Relaxed structures: P3121 GeO2(10-10) on P4/mmm Ca3BN3(110)

3 cells of GeO2(10-10) on 2 of Ca3BN3(110), with [1-210] along [1-10]; the film is strained by +1.7% and −4.5% in the plane and +2.0% along its normal. The learned potential PET-MAD placed the film on the substrate, for up to three pairs of terminations. DFT then relaxed up to 6 Å on each side of the interface, with the rest of the substrate held and the rest of the film rigid, and the same atoms of each slab alone.

The interface (18 B, 54 Ca, 45 Ge, 54 N and 90 O atoms), relaxed in r2SCAN+rVV10:
261
Lattice="5.0128 0 0 0 16.1975 0 0 0 57.6" pbc="T T F"
Ca 2.508 2.194 6.987
N 5.007 2.688 7.043
B 0 4.04 6.995
Ca 2.509 5.897 6.988
Ca 2.508 10.293 6.987
N 5.007 10.787 7.043
B 0 12.139 6.995
Ca 2.509 13.996 6.988
N 0.003 5.391 7.051
Ca 0.003 8.097 7.124
N 2.503 8.093 7.098
N 0.003 13.49 7.051
Ca 0.003 16.195 7.124
N 2.503 16.192 7.098
Ca 0 2.271 9.499
N 2.504 2.705 9.509
B 2.507 4.05 9.503
N 2.509 5.395 9.513
Ca 0.002 5.825 9.5
N 0 8.097 9.511
Ca 2.507 8.096 9.545
Ca 0 10.369 9.499
N 2.504 10.804 9.509
B 2.507 12.149 9.503
N 2.509 13.494 9.513
Ca 0.002 13.924 9.5
N 0 16.196 9.511
Ca 2.507 16.195 9.545
Ca 0 0 12.009
N 2.506 0 12.009
Ca 2.506 2.25 12.009
N 0 2.703 12.009
B 0 4.049 12.009
N 0 5.396 12.009
Ca 2.506 5.848 12.009
Ca 0 8.099 12.009
N 2.506 8.099 12.009
Ca 2.506 10.349 12.009
N 0 10.802 12.009
B 0 12.148 12.009
N 0 13.494 12.009
Ca 2.506 13.947 12.009
N 0 0 14.516
Ca 2.506 0 14.516
Ca 0 2.25 14.516
N 2.506 2.703 14.516
B 2.506 4.049 14.516
N 2.506 5.396 14.516
Ca 0 5.848 14.516
N 0 8.099 14.516
Ca 2.506 8.099 14.516
Ca 0 10.349 14.516
N 2.506 10.802 14.516
B 2.506 12.148 14.516
N 2.506 13.494 14.516
Ca 0 13.947 14.516
Ca 0 0 17.022
N 2.506 0 17.022
Ca 2.506 2.25 17.022
N 0 2.703 17.022
B 0 4.049 17.022
N 0 5.396 17.022
Ca 2.506 5.848 17.022
Ca 0 8.099 17.022
N 2.506 8.099 17.022
Ca 2.506 10.349 17.022
N 0 10.802 17.022
B 0 12.148 17.022
N 0 13.494 17.022
Ca 2.506 13.947 17.022
N 0 0 19.529
Ca 2.506 0 19.529
Ca 0 2.25 19.529
N 2.506 2.703 19.529
B 2.506 4.049 19.529
N 2.506 5.396 19.529
Ca 0 5.848 19.529
N 0 8.099 19.529
Ca 2.506 8.099 19.529
Ca 0 10.349 19.529
N 2.506 10.802 19.529
B 2.506 12.148 19.529
N 2.506 13.494 19.529
Ca 0 13.947 19.529
Ca 0 0 22.035
N 2.506 0 22.035
Ca 2.506 2.25 22.035
N 0 2.703 22.035
B 0 4.049 22.035
N 0 5.396 22.035
Ca 2.506 5.848 22.035
Ca 0 8.099 22.035
N 2.506 8.099 22.035
Ca 2.506 10.349 22.035
N 0 10.802 22.035
B 0 12.148 22.035
N 0 13.494 22.035
Ca 2.506 13.947 22.035
Ca 0.103 5.862 24.442
Ca 4.901 2.224 24.525
B 2.501 4.126 24.545
N 2.616 5.473 24.519
Ca 2.639 8.165 24.527
Ca 0.065 10.407 24.533
N 2.543 10.723 24.498
B 2.483 12.074 24.52
N 2.397 13.419 24.509
Ca 2.409 16.183 24.495
N 4.942 16.181 24.542
N 2.377 2.787 24.566
Ca 4.885 13.817 24.587
N 0.198 8.093 24.686
N 4.886 11.758 26.371
N 0.184 5.327 26.72
N 2.459 16.183 26.753
Ca 4.764 0.017 26.993
Ca 2.706 5.748 27.005
B 4.954 4.096 27.058
Ca 0.383 7.904 27.084
Ca 2.738 10.692 27.073
Ca 2.201 14.059 27.079
N 3.083 8.152 27.176
Ca 2.117 2.001 27.456
N 4.628 2.835 27.501
B 0.029 12.467 27.551
N 4.496 13.812 27.845
O 0.979 11.954 28.572
O 2.62 4.054 28.876
O 1.616 6.606 28.888
O 1.335 9.26 28.935
O 0.86 1.013 29.023
Ge 2.918 8.397 28.961
O 3.851 10.091 29.214
Ge 4.205 3.163 29.28
O 2.196 14.6 29.371
Ge 3.89 14.05 29.54
Ge 0.467 10.631 29.646
Ge 1.592 5.178 29.859
O 0.053 4.397 30.136
Ge 1.205 15.899 30.068
O 3.622 1.857 30.252
O 3.776 7.632 30.338
O 3.668 12.491 30.345
O 4.69 15.187 30.576
O 1.261 10.972 31.195
O 2.181 5.511 31.451
O 1.896 0.136 31.611
Ge 2.504 12.162 31.618
Ge 2.859 1.559 31.799
Ge 2.97 7.049 31.776
O 1.802 2.909 32.103
O 1.775 8.273 32.112
O 1.688 13.633 32.072
O 3.625 11.774 32.902
O 3.941 1.153 33.098
O 3.961 6.576 33.127
O 4.492 3.822 33.398
O 4.496 9.214 33.418
O 4.465 14.561 33.498
Ge 1.137 3.359 33.648
Ge 1.137 14.157 33.636
Ge 1.141 8.756 33.656
Ge 3.645 5.159 34.139
Ge 3.645 10.558 34.139
Ge 3.645 15.957 34.139
O 1.981 4.705 34.364
O 1.981 10.104 34.364
O 1.981 15.504 34.364
O 1.349 2.015 34.737
O 1.349 7.414 34.737
O 1.349 12.813 34.737
O 4.281 0.218 35.691
O 4.281 5.617 35.691
O 4.281 11.017 35.691
Ge 0.321 1.561 36.065
Ge 0.321 6.96 36.065
Ge 0.321 12.359 36.065
O 4.285 2.908 36.436
O 4.285 8.307 36.436
O 4.285 13.706 36.436
O 1.346 1.102 37.393
O 1.346 6.501 37.393
O 1.346 11.9 37.393
O 1.982 3.81 37.767
O 1.982 9.209 37.767
O 1.982 14.608 37.767
Ge 3.647 3.357 37.99
Ge 3.647 8.756 37.99
Ge 3.647 14.155 37.99
Ge 1.139 5.159 38.49
Ge 1.139 10.558 38.49
Ge 1.139 15.957 38.49
O 4.488 4.705 38.716
O 4.488 10.104 38.716
O 4.488 15.504 38.716
O 3.856 2.015 39.088
O 3.856 7.414 39.088
O 3.856 12.813 39.088
O 1.774 0.218 40.042
O 1.774 5.617 40.042
O 1.774 11.017 40.042
Ge 2.828 1.561 40.416
Ge 2.828 6.96 40.416
Ge 2.828 12.359 40.416
O 1.779 2.908 40.787
O 1.779 8.307 40.787
O 1.779 13.706 40.787
O 3.853 1.102 41.744
O 3.853 6.501 41.744
O 3.853 11.9 41.744
O 4.489 3.81 42.119
O 4.489 9.209 42.119
O 4.489 14.608 42.119
Ge 1.14 3.357 42.341
Ge 1.14 8.756 42.341
Ge 1.14 14.155 42.341
Ge 3.645 5.159 42.842
Ge 3.645 10.558 42.842
Ge 3.645 15.957 42.842
O 1.981 4.705 43.067
O 1.981 10.104 43.067
O 1.981 15.504 43.067
O 1.349 2.015 43.44
O 1.349 7.414 43.44
O 1.349 12.813 43.44
O 4.271 0.228 44.396
O 4.271 5.627 44.396
O 4.271 11.026 44.396
Ge 0.332 1.549 44.768
Ge 0.332 6.948 44.768
Ge 0.332 12.347 44.768
O 4.37 2.939 45.191
O 4.37 8.338 45.191
O 4.37 13.737 45.191
O 1.381 1.072 46.069
O 1.381 6.471 46.069
O 1.381 11.87 46.069
O 2.082 3.787 46.675
O 2.082 9.186 46.675
O 2.082 14.585 46.675
Ge 3.76 3.341 46.766
Ge 3.76 8.74 46.766
Ge 3.76 14.139 46.766
Ge 1.231 5.199 47.245
Ge 1.231 10.598 47.245
Ge 1.231 15.997 47.245
O 4.611 4.661 47.52
O 4.611 10.06 47.52
O 4.611 15.459 47.52
O 3.878 1.899 47.752
O 3.878 7.298 47.752
O 3.878 12.697 47.752
O 1.797 0.344 48.805
O 1.797 5.744 48.805
O 1.797 11.143 48.805
Ge 2.957 1.573 49.212
Ge 2.957 6.973 49.212
Ge 2.957 12.372 49.212
O 3.149 2.35 50.616
O 3.149 7.749 50.616
O 3.149 13.148 50.616

The strained slab of P3121 GeO2(10-10) alone (45 Ge and 90 O atoms), relaxed in r2SCAN+rVV10:
135
Lattice="5.0128 0 0 0 16.1975 0 0 0 35.84" pbc="T T F"
O 4.07 4.026 6.93
O 3.074 6.989 6.9
O 0.474 12.609 6.942
O 3.047 15.007 6.979
O 1.311 1.608 7.129
O 1.689 9.486 7.117
O 4.198 10.163 7.179
Ge 3.221 8.713 7.544
O 1.481 4.5 7.604
Ge 3.046 5.313 7.617
Ge 0.71 10.919 7.636
Ge 4.412 13.946 7.618
Ge 0.422 3.105 7.684
Ge 1.903 16.18 7.771
O 0.467 15.244 8.1
O 3.726 12.871 8.787
O 4.622 2.543 9.141
O 3.941 8.385 9.119
O 2.661 0.39 9.286
O 3.202 5.624 9.337
O 1.444 11.153 9.253
Ge 2.57 12.322 9.943
Ge 3.334 1.815 10.047
Ge 3.208 7.18 10.149
O 2.03 2.926 10.442
O 1.675 13.736 10.415
O 1.677 8 10.462
O 3.626 11.779 11.229
O 4.038 1.15 11.494
O 3.951 6.666 11.63
O 4.591 3.848 11.707
O 4.563 9.238 11.752
O 4.482 14.551 11.815
Ge 1.231 3.324 11.952
Ge 1.192 8.718 11.977
Ge 1.15 14.157 12.004
Ge 3.686 5.148 12.477
Ge 3.686 10.548 12.477
Ge 3.686 15.947 12.477
O 2.022 4.695 12.703
O 2.022 10.094 12.703
O 2.022 15.493 12.703
O 1.39 2.004 13.075
O 1.39 7.404 13.075
O 1.39 12.803 13.075
O 4.322 0.208 14.029
O 4.322 5.607 14.029
O 4.322 11.006 14.029
Ge 0.362 1.55 14.403
Ge 0.362 6.95 14.403
Ge 0.362 12.349 14.403
O 4.326 2.897 14.774
O 4.326 8.297 14.774
O 4.326 13.696 14.774
O 1.387 1.092 15.731
O 1.387 6.491 15.731
O 1.387 11.89 15.731
O 2.023 3.8 16.106
O 2.023 9.199 16.106
O 2.023 14.598 16.106
Ge 3.688 3.347 16.328
Ge 3.688 8.746 16.328
Ge 3.688 14.145 16.328
Ge 1.18 5.148 16.829
Ge 1.18 10.548 16.829
Ge 1.18 15.947 16.829
O 4.529 4.695 17.054
O 4.529 10.094 17.054
O 4.529 15.493 17.054
O 3.897 2.004 17.427
O 3.897 7.404 17.427
O 3.897 12.803 17.427
O 1.815 0.208 18.381
O 1.815 5.607 18.381
O 1.815 11.006 18.381
Ge 2.869 1.55 18.755
Ge 2.869 6.95 18.755
Ge 2.869 12.349 18.755
O 1.82 2.897 19.126
O 1.82 8.297 19.126
O 1.82 13.696 19.126
O 3.894 1.092 20.082
O 3.894 6.491 20.082
O 3.894 11.89 20.082
O 4.529 3.8 20.457
O 4.529 9.199 20.457
O 4.529 14.598 20.457
Ge 1.181 3.347 20.68
Ge 1.181 8.746 20.68
Ge 1.181 14.145 20.68
Ge 3.686 5.148 21.18
Ge 3.686 10.548 21.18
Ge 3.686 15.947 21.18
O 2.022 4.695 21.406
O 2.022 10.094 21.406
O 2.022 15.493 21.406
O 1.39 2.004 21.778
O 1.39 7.404 21.778
O 1.39 12.803 21.778
O 4.312 0.217 22.734
O 4.312 5.616 22.734
O 4.312 11.015 22.734
Ge 0.373 1.538 23.106
Ge 0.373 6.937 23.106
Ge 0.373 12.336 23.106
O 4.411 2.929 23.529
O 4.411 8.328 23.529
O 4.411 13.727 23.529
O 1.422 1.061 24.408
O 1.422 6.46 24.408
O 1.422 11.86 24.408
O 2.123 3.777 25.013
O 2.123 9.176 25.013
O 2.123 14.575 25.013
Ge 3.801 3.331 25.104
Ge 3.801 8.73 25.104
Ge 3.801 14.129 25.104
Ge 1.272 5.188 25.584
Ge 1.272 10.587 25.584
Ge 1.272 15.987 25.584
O 4.652 4.65 25.859
O 4.652 10.049 25.859
O 4.652 15.449 25.859
O 3.919 1.888 26.09
O 3.919 7.288 26.09
O 3.919 12.687 26.09
O 1.838 0.334 27.143
O 1.838 5.733 27.143
O 1.838 11.132 27.143
Ge 2.998 1.563 27.55
Ge 2.998 6.962 27.55
Ge 2.998 12.361 27.55
O 3.19 2.339 28.955
O 3.19 7.738 28.955
O 3.19 13.138 28.955

The interface (18 B, 54 Ca, 45 Ge, 54 N and 90 O atoms), relaxed in r2SCAN+rVV10:
261
Lattice="5.0128 0 0 0 16.1975 0 0 0 56" pbc="T T F"
Ca 2.508 2.194 6.581
N 5.007 2.688 6.636
B 0 4.04 6.588
N 0.003 5.391 6.644
Ca 2.509 5.897 6.581
Ca 2.508 10.293 6.581
N 5.007 10.787 6.636
B 0 12.139 6.588
N 0.003 13.49 6.644
Ca 2.509 13.996 6.581
Ca 0.003 8.097 6.718
N 2.503 8.093 6.691
Ca 0.003 16.195 6.718
N 2.503 16.192 6.691
Ca 0 2.271 9.092
N 2.504 2.705 9.102
B 2.507 4.05 9.096
N 2.509 5.395 9.106
Ca 0.002 5.825 9.094
N 0 8.097 9.104
Ca 2.507 8.096 9.138
Ca 0 10.369 9.092
N 2.504 10.804 9.102
B 2.507 12.149 9.096
N 2.509 13.494 9.106
Ca 0.002 13.924 9.094
N 0 16.196 9.104
Ca 2.507 16.195 9.138
Ca 0 0 11.603
N 2.506 0 11.603
Ca 2.506 2.25 11.603
N 0 2.703 11.603
B 0 4.049 11.603
N 0 5.396 11.603
Ca 2.506 5.848 11.603
Ca 0 8.099 11.603
N 2.506 8.099 11.603
Ca 2.506 10.349 11.603
N 0 10.802 11.603
B 0 12.148 11.603
N 0 13.494 11.603
Ca 2.506 13.947 11.603
N 0 0 14.109
Ca 2.506 0 14.109
Ca 0 2.25 14.109
N 2.506 2.703 14.109
B 2.506 4.049 14.109
N 2.506 5.396 14.109
Ca 0 5.848 14.109
N 0 8.099 14.109
Ca 2.506 8.099 14.109
Ca 0 10.349 14.109
N 2.506 10.802 14.109
B 2.506 12.148 14.109
N 2.506 13.494 14.109
Ca 0 13.947 14.109
Ca 0 0 16.616
N 2.506 0 16.616
Ca 2.506 2.25 16.616
N 0 2.703 16.616
B 0 4.049 16.616
N 0 5.396 16.616
Ca 2.506 5.848 16.616
Ca 0 8.099 16.616
N 2.506 8.099 16.616
Ca 2.506 10.349 16.616
N 0 10.802 16.616
B 0 12.148 16.616
N 0 13.494 16.616
Ca 2.506 13.947 16.616
N 0 0 19.122
Ca 2.506 0 19.122
Ca 0 2.25 19.122
N 2.506 2.703 19.122
B 2.506 4.049 19.122
N 2.506 5.396 19.122
Ca 0 5.848 19.122
N 0 8.099 19.122
Ca 2.506 8.099 19.122
Ca 0 10.349 19.122
N 2.506 10.802 19.122
B 2.506 12.148 19.122
N 2.506 13.494 19.122
Ca 0 13.947 19.122
Ca 0 0 21.629
N 2.506 0 21.629
Ca 2.506 2.25 21.629
N 0 2.703 21.629
B 0 4.049 21.629
N 0 5.396 21.629
Ca 2.506 5.848 21.629
Ca 0 8.099 21.629
N 2.506 8.099 21.629
Ca 2.506 10.349 21.629
N 0 10.802 21.629
B 0 12.148 21.629
N 0 13.494 21.629
Ca 2.506 13.947 21.629
N 2.6 13.343 23.874
N 2.401 2.624 23.988
B 2.538 11.998 23.972
Ca 0.108 13.9 24.022
Ca 2.511 0.154 24.085
B 2.452 3.962 24.084
N 2.489 5.317 24.145
Ca 4.99 5.758 24.132
Ca 2.497 8.065 24.101
N 2.498 10.67 24.116
N 5.004 8.029 24.263
Ca 5.008 10.3 24.26
Ca 4.923 2.246 24.615
N 0.092 16.13 24.575
N 0.231 13.153 26.204
Ca 2.804 13.432 26.212
N 0.043 5.414 26.469
B 0.114 11.848 26.531
B 4.656 4.149 26.695
Ca 4.975 7.913 26.688
N 4.979 10.524 26.651
N 4.003 2.993 26.775
Ca 2.39 5.321 26.753
Ca 0.357 15.44 27.05
N 2.603 7.894 27.183
Ca 2.505 10.422 27.313
N 3.057 15.288 27.642
O 2.487 12.452 28.181
Ca 3.373 1.408 28.317
Ge 2.15 7.932 28.884
Ge 2.636 14.049 28.891
O 0.649 1.401 28.975
O 0.718 6.857 29.061
O 1.348 9.531 29.196
O 1.196 4.158 29.272
O 0.945 14.654 29.314
Ge 1.102 2.6 30.11
Ge 0.519 5.511 30.147
O 4.044 10.675 30.348
O 3.135 7.827 30.351
O 2.835 2.278 30.459
O 3.866 5.206 30.526
O 3.331 13.564 30.481
O 3.919 16.041 30.607
Ge 0.638 10.077 30.697
Ge 0.475 15.287 30.845
Ge 3.159 11.962 31.164
Ge 3.014 6.455 31.432
O 1.52 11.417 31.36
Ge 2.98 0.913 31.593
O 1.394 5.857 31.642
O 1.329 0.398 31.688
O 0.449 3.096 31.674
O 0.689 8.72 31.816
O 0.756 14.011 31.969
O 3.741 12.183 32.812
O 3.732 6.88 32.943
O 3.609 1.434 33.108
Ge 4.722 2.798 33.216
Ge 4.77 8.27 33.214
Ge 4.703 13.564 33.244
O 3.743 4.192 33.576
O 3.708 9.594 33.578
O 3.673 14.946 33.57
O 0.789 2.398 34.532
O 0.789 7.798 34.532
O 0.789 13.197 34.532
O 1.425 5.106 34.907
O 1.425 10.505 34.907
O 1.425 15.905 34.907
Ge 3.089 4.653 35.13
Ge 3.089 10.053 35.13
Ge 3.089 15.452 35.13
Ge 0.582 1.056 35.63
Ge 0.582 6.455 35.63
Ge 0.582 11.854 35.63
O 3.931 0.602 35.856
O 3.931 6.002 35.856
O 3.931 11.401 35.856
O 3.298 3.311 36.228
O 3.298 8.71 36.228
O 3.298 14.109 36.228
O 1.217 1.514 37.182
O 1.217 6.914 37.182
O 1.217 12.313 37.182
Ge 2.271 2.857 37.556
Ge 2.271 8.256 37.556
Ge 2.271 13.655 37.556
O 1.222 4.204 37.927
O 1.222 9.603 37.927
O 1.222 15.002 37.927
O 3.296 2.398 38.884
O 3.296 7.798 38.884
O 3.296 13.197 38.884
O 3.931 5.106 39.259
O 3.931 10.505 39.259
O 3.931 15.905 39.259
Ge 0.583 4.653 39.481
Ge 0.583 10.053 39.481
Ge 0.583 15.452 39.481
Ge 3.088 1.056 39.982
Ge 3.088 6.455 39.982
Ge 3.088 11.854 39.982
O 1.424 0.602 40.207
O 1.424 6.002 40.207
O 1.424 11.401 40.207
O 0.792 3.311 40.58
O 0.792 8.71 40.58
O 0.792 14.109 40.58
O 3.724 1.514 41.534
O 3.724 6.914 41.534
O 3.724 12.313 41.534
Ge 4.777 2.857 41.907
Ge 4.777 8.256 41.907
Ge 4.777 13.655 41.907
O 3.728 4.204 42.279
O 3.728 9.603 42.279
O 3.728 15.002 42.279
O 0.789 2.398 43.235
O 0.789 7.798 43.235
O 0.789 13.197 43.235
O 1.425 5.106 43.61
O 1.425 10.505 43.61
O 1.425 15.905 43.61
Ge 3.089 4.653 43.833
Ge 3.089 10.053 43.833
Ge 3.089 15.452 43.833
Ge 0.581 1.077 44.333
Ge 0.581 6.476 44.333
Ge 0.581 11.875 44.333
O 3.943 0.575 44.586
O 3.943 5.974 44.586
O 3.943 11.373 44.586
O 3.342 3.244 44.855
O 3.342 8.644 44.855
O 3.342 14.043 44.855
O 1.12 1.684 45.869
O 1.12 7.083 45.869
O 1.12 12.482 45.869
Ge 2.501 2.673 46.272
Ge 2.501 8.072 46.272
Ge 2.501 13.472 46.272
O 2.109 4.2 47.119
O 2.109 9.599 47.119
O 2.109 14.998 47.119
O 3.406 1.676 47.355
O 3.406 7.075 47.355
O 3.406 12.474 47.355
Ge 3.155 0.104 48.042
O 4.723 4.849 47.979
Ge 3.155 5.503 48.042
O 4.723 10.248 47.979
Ge 3.155 10.902 48.042
O 4.723 15.647 47.979
Ge 0.996 3.982 48.791
Ge 0.996 9.381 48.791
Ge 0.996 14.78 48.791
O 0.878 2.406 49.218
O 0.878 7.805 49.218
O 0.878 13.204 49.218
O 2.139 5.211 49.421
O 2.139 10.61 49.421
O 2.139 16.01 49.421

The strained slab of P3121 GeO2(10-10) alone (45 Ge and 90 O atoms), relaxed in r2SCAN+rVV10:
135
Lattice="5.0128 0 0 0 16.1975 0 0 0 33.6" pbc="T T F"
O 1.09 4.197 6.738
O 1.081 14.981 6.731
O 0.458 1.487 6.77
O 0.44 6.888 6.778
O 1.071 9.603 6.752
O 0.4 12.275 6.802
Ge 0.37 0.021 7.71
Ge 1.255 2.747 7.664
Ge 0.361 5.422 7.72
Ge 1.246 8.146 7.664
Ge 0.333 10.812 7.749
Ge 1.225 13.535 7.667
O 2.9 2.31 8.016
O 2.89 7.704 8.011
O 2.868 13.091 8.017
O 3.744 5.062 8.179
O 3.716 10.448 8.208
O 3.751 15.864 8.168
Ge 2.918 0.893 9.075
Ge 2.909 6.293 9.079
Ge 2.884 11.691 9.097
O 1.262 0.367 9.216
O 0.527 3.146 9.218
O 1.253 5.771 9.226
O 0.523 8.547 9.22
O 0.514 13.95 9.223
O 1.227 11.171 9.252
O 3.628 1.397 10.569
O 3.621 6.799 10.571
O 3.607 12.202 10.583
Ge 4.717 2.775 10.688
Ge 4.714 8.173 10.691
Ge 4.709 13.571 10.693
O 3.718 4.159 11.04
O 3.717 9.559 11.041
O 3.715 14.96 11.04
O 0.801 2.396 11.995
O 0.801 7.795 11.995
O 0.801 13.194 11.995
O 1.437 5.103 12.37
O 1.437 10.502 12.37
O 1.437 15.902 12.37
Ge 3.101 4.651 12.592
Ge 3.101 10.05 12.592
Ge 3.101 15.449 12.592
Ge 0.593 1.053 13.093
Ge 0.593 6.452 13.093
Ge 0.593 11.851 13.093
O 3.942 0.6 13.318
O 3.942 5.999 13.318
O 3.942 11.398 13.318
O 3.31 3.308 13.691
O 3.31 8.707 13.691
O 3.31 14.107 13.691
O 1.229 1.512 14.645
O 1.229 6.911 14.645
O 1.229 12.31 14.645
Ge 2.282 2.854 15.019
Ge 2.282 8.253 15.019
Ge 2.282 13.652 15.019
O 1.233 4.201 15.39
O 1.233 9.6 15.39
O 1.233 14.999 15.39
O 3.307 2.396 16.347
O 3.307 7.795 16.347
O 3.307 13.194 16.347
O 3.943 5.103 16.721
O 3.943 10.502 16.721
O 3.943 15.902 16.721
Ge 0.595 4.651 16.944
Ge 0.595 10.05 16.944
Ge 0.595 15.449 16.944
Ge 3.1 1.053 17.444
Ge 3.1 6.452 17.444
Ge 3.1 11.851 17.444
O 1.436 0.6 17.67
O 1.436 5.999 17.67
O 1.436 11.398 17.67
O 0.804 3.308 18.042
O 0.804 8.707 18.042
O 0.804 14.107 18.042
O 3.735 1.512 18.996
O 3.735 6.911 18.996
O 3.735 12.31 18.996
Ge 4.789 2.854 19.37
Ge 4.789 8.253 19.37
Ge 4.789 13.652 19.37
O 3.74 4.201 19.741
O 3.74 9.6 19.741
O 3.74 14.999 19.741
O 0.801 2.396 20.698
O 0.801 7.795 20.698
O 0.801 13.194 20.698
O 1.437 5.103 21.073
O 1.437 10.502 21.073
O 1.437 15.902 21.073
Ge 3.101 4.651 21.295
Ge 3.101 10.05 21.295
Ge 3.101 15.449 21.295
Ge 0.593 1.074 21.796
Ge 0.593 6.473 21.796
Ge 0.593 11.873 21.796
O 3.954 0.572 22.049
O 3.954 5.971 22.049
O 3.954 11.37 22.049
O 3.353 3.242 22.318
O 3.353 8.641 22.318
O 3.353 14.04 22.318
O 1.131 1.681 23.331
O 1.131 7.08 23.331
O 1.131 12.479 23.331
Ge 2.512 2.67 23.735
Ge 2.512 8.069 23.735
Ge 2.512 13.469 23.735
O 2.121 4.197 24.582
O 2.121 9.596 24.582
O 2.121 14.995 24.582
O 3.417 1.673 24.818
O 3.417 7.072 24.818
O 3.417 12.472 24.818
O 4.735 4.846 25.442
O 4.735 10.245 25.442
O 4.735 15.644 25.442
Ge 3.167 0.101 25.505
Ge 3.167 5.5 25.505
Ge 3.167 10.899 25.505
Ge 1.007 3.979 26.253
Ge 1.007 9.378 26.253
Ge 1.007 14.777 26.253
O 0.89 2.403 26.681
O 0.89 7.802 26.681
O 0.89 13.202 26.681
O 2.15 5.208 26.884
O 2.15 10.607 26.884
O 2.15 16.007 26.884
